Relaxed structures from a DFT study of a 3-layer stack of H-MoTe2 in AbA BcB CaC stacking; sites lettered from the bottom, anions in capitals

They can include metastable forms, forms that only their symmetry keeps from distorting, and reference structures, such as a clean host or a free molecule. Many lattices were held, and may come from another functional.

A free-standing sheet (3 Mo and 6 Te atoms), relaxed in r2SCAN+rVV10:
9
Lattice="3.0624 -1.7681 0 3.0624 1.7681 0 0 0 32" pbc="T T F"
Te 0 0 7.039
Mo 2.042 0 8.836
Te 0 0 10.636
Te 2.042 0 14.202
Mo 4.083 0 15.999
Te 2.042 0 17.799
Te 4.083 0 21.365
Mo 0 0 23.164
Te 4.083 0 24.962

A free-standing sheet (3 Mo and 6 Te atoms), relaxed in rev-vdW-DF2:
9
Lattice="3.0509 -1.7614 0 3.0509 1.7614 0 0 0 32" pbc="T T F"
Te 0 0 7.11
Mo 2.034 0 8.924
Te 0 0 10.744
Te 2.034 0 14.183
Mo 4.068 0 15.998
Te 2.034 0 17.818
Te 4.068 0 21.258
Mo 0 0 23.075
Te 4.068 0 24.891

A free-standing sheet (1 Mo and 2 Te atoms), relaxed in LDA with the lattice free:
3
Lattice="3.0005 -1.7324 0 3.0005 1.7324 0 0 0 18" pbc="T T F"
Te 0 0 7.199
Mo 2 0 9
Te 0 0 10.801

A free-standing sheet (3 Mo and 6 Te atoms), relaxed in LDA:
9
Lattice="3.0005 -1.7324 0 3.0005 1.7324 0 0 0 32" pbc="T T F"
Te 0 0 7.26
Mo 2 0 9.059
Te 0 0 10.865
Te 2 0 14.198
Mo 4.001 0 15.998
Te 2 0 17.804
Te 4.001 0 21.137
Mo 0 0 22.939
Te 4.001 0 24.74
